Relaxed structures: Bi(0001) on TiC(110) (rock salt structure)

The metal film is strained to fit the substrate, and the learned potential PET-MAD placed it. DFT then relaxed the substrate's upper half and the film's two nearest planes, with the rest of the film rigid.

The strained film alone (36 Bi atoms), relaxed in r2SCAN+rVV10:
36
Lattice="0 4.3209 0 -24.4425 0 0 0 0 30.6044" pbc="T T F"
Bi -6.85 2.444 15.141
Bi -19.417 0.018 15.22
Bi -2.89 0.228 15.175
Bi -10.819 0.394 15.162
Bi -23.38 2.325 15.175
Bi -14.801 0.19 16.077
Bi -16.966 2.494 16.288
Bi -0.296 0.171 16.828
Bi -8.195 0.295 16.777
Bi -4.252 2.398 16.807
Bi -12.154 2.583 16.818
Bi -20.823 2.218 16.859
Bi -22.245 0.235 19.343
Bi -14.098 0.235 19.343
Bi -5.95 0.235 19.343
Bi -18.172 2.396 19.343
Bi -10.024 2.396 19.343
Bi -1.877 2.396 19.343
Bi -19.529 0.235 20.956
Bi -11.382 0.235 20.956
Bi -3.234 0.235 20.956
Bi -23.603 2.396 20.956
Bi -15.456 2.396 20.956
Bi -7.308 2.396 20.956
Bi -16.814 0.235 23.354
Bi -8.666 0.235 23.354
Bi -0.519 0.235 23.354
Bi -20.887 2.396 23.354
Bi -12.74 2.396 23.354
Bi -4.593 2.396 23.354
Bi -22.245 0.235 24.967
Bi -14.098 0.235 24.967
Bi -5.95 0.235 24.967
Bi -18.172 2.396 24.967
Bi -10.024 2.396 24.967
Bi -1.877 2.396 24.967

The substrate's slab alone (48 C and 48 Ti atoms), relaxed in r2SCAN+rVV10:
96
Lattice="0 4.3209 0 -24.4425 0 0 0 0 30.6044" pbc="T T F"
C -21.388 2.162 5.5
C -18.333 2.162 5.5
C -15.278 2.162 5.5
C -12.222 2.162 5.5
C -9.167 2.162 5.5
C -6.112 2.162 5.5
C -3.056 2.162 5.5
C -0.001 2.162 5.5
Ti -21.386 0 5.62
Ti -18.331 0 5.62
Ti -15.276 0 5.62
Ti -12.22 0 5.62
Ti -9.165 0 5.62
Ti -6.11 0 5.62
Ti -3.055 0 5.62
Ti 0.001 0 5.62
C -22.915 0.001 6.951
C -19.859 0.001 6.951
C -16.804 0.001 6.951
C -13.749 0.001 6.951
C -10.693 0.001 6.951
C -7.638 0.001 6.951
C -4.583 0.001 6.951
C -1.527 0.001 6.951
Ti -22.915 2.16 6.975
Ti -19.86 2.16 6.975
Ti -16.805 2.16 6.975
Ti -13.749 2.16 6.975
Ti -10.694 2.16 6.975
Ti -7.638 2.16 6.975
Ti -4.583 2.16 6.975
Ti -1.528 2.16 6.975
Ti -21.387 0 8.559
Ti -18.332 0 8.559
Ti -15.277 0 8.559
Ti -12.221 0 8.559
Ti -9.166 0 8.559
Ti -6.111 0 8.559
Ti -3.055 0 8.559
Ti 0 0 8.559
C -21.387 2.16 8.559
C -18.332 2.16 8.559
C -15.277 2.16 8.559
C -12.221 2.16 8.559
C -9.166 2.16 8.559
C -6.111 2.16 8.559
C -3.055 2.16 8.559
C 0 2.16 8.559
C -22.915 0 10.026
C -19.859 0 10.026
C -16.804 0 10.026
C -13.749 0 10.026
C -10.693 0 10.026
C -7.638 0 10.026
C -4.583 0 10.026
C -1.527 0 10.026
Ti -22.915 2.16 10.001
Ti -19.859 2.16 10.001
Ti -16.804 2.16 10.001
Ti -13.749 2.16 10.001
Ti -10.693 2.16 10.001
Ti -7.638 2.16 10.001
Ti -4.583 2.16 10.001
Ti -1.527 2.16 10.001
Ti -21.387 0 11.624
Ti -18.332 0 11.624
Ti -15.277 0 11.624
Ti -12.221 0 11.624
Ti -9.166 0 11.624
Ti -6.111 0 11.624
Ti -3.055 0 11.624
Ti 0 0 11.624
C -21.387 2.16 11.639
C -18.332 2.16 11.639
C -15.277 2.16 11.639
C -12.221 2.16 11.639
C -9.166 2.16 11.639
C -6.111 2.16 11.639
C -3.055 2.16 11.639
C 0 2.16 11.639
Ti -22.915 2.16 12.958
Ti -19.859 2.16 12.958
Ti -16.804 2.16 12.958
Ti -13.749 2.16 12.958
Ti -10.693 2.16 12.958
Ti -7.638 2.16 12.958
Ti -4.583 2.16 12.958
Ti -1.528 2.16 12.958
C -22.915 0 13.075
C -19.859 0 13.075
C -16.804 0 13.075
C -13.749 0 13.075
C -10.693 0 13.075
C -7.638 0 13.075
C -4.583 0 13.075
C -1.527 0 13.075

The strained film alone (36 Bi atoms), relaxed in r2SCAN+rVV10:
36
Lattice="0 4.3209 0 -24.4425 0 0 0 0 30.6044" pbc="T T F"
Bi -18.166 1.548 15.209
Bi -10.019 1.548 15.209
Bi -1.871 1.548 15.209
Bi -22.24 3.709 15.209
Bi -14.093 3.709 15.209
Bi -5.945 3.709 15.209
Bi -23.647 1.549 16.826
Bi -15.499 1.549 16.826
Bi -7.352 1.549 16.826
Bi -19.573 3.709 16.826
Bi -11.425 3.709 16.826
Bi -3.278 3.709 16.826
Bi -21.19 1.544 19.341
Bi -13.042 1.544 19.341
Bi -4.895 1.544 19.341
Bi -17.116 3.705 19.341
Bi -8.968 3.705 19.341
Bi -0.821 3.705 19.341
Bi -18.474 1.544 20.954
Bi -10.326 1.544 20.954
Bi -2.179 1.544 20.954
Bi -22.547 3.705 20.954
Bi -14.4 3.705 20.954
Bi -6.253 3.705 20.954
Bi -23.905 1.544 23.353
Bi -15.758 1.544 23.353
Bi -7.61 1.544 23.353
Bi -19.832 3.705 23.353
Bi -11.684 3.705 23.353
Bi -3.537 3.705 23.353
Bi -21.19 1.544 24.965
Bi -13.042 1.544 24.965
Bi -4.895 1.544 24.965
Bi -17.116 3.705 24.965
Bi -8.968 3.705 24.965
Bi -0.821 3.705 24.965
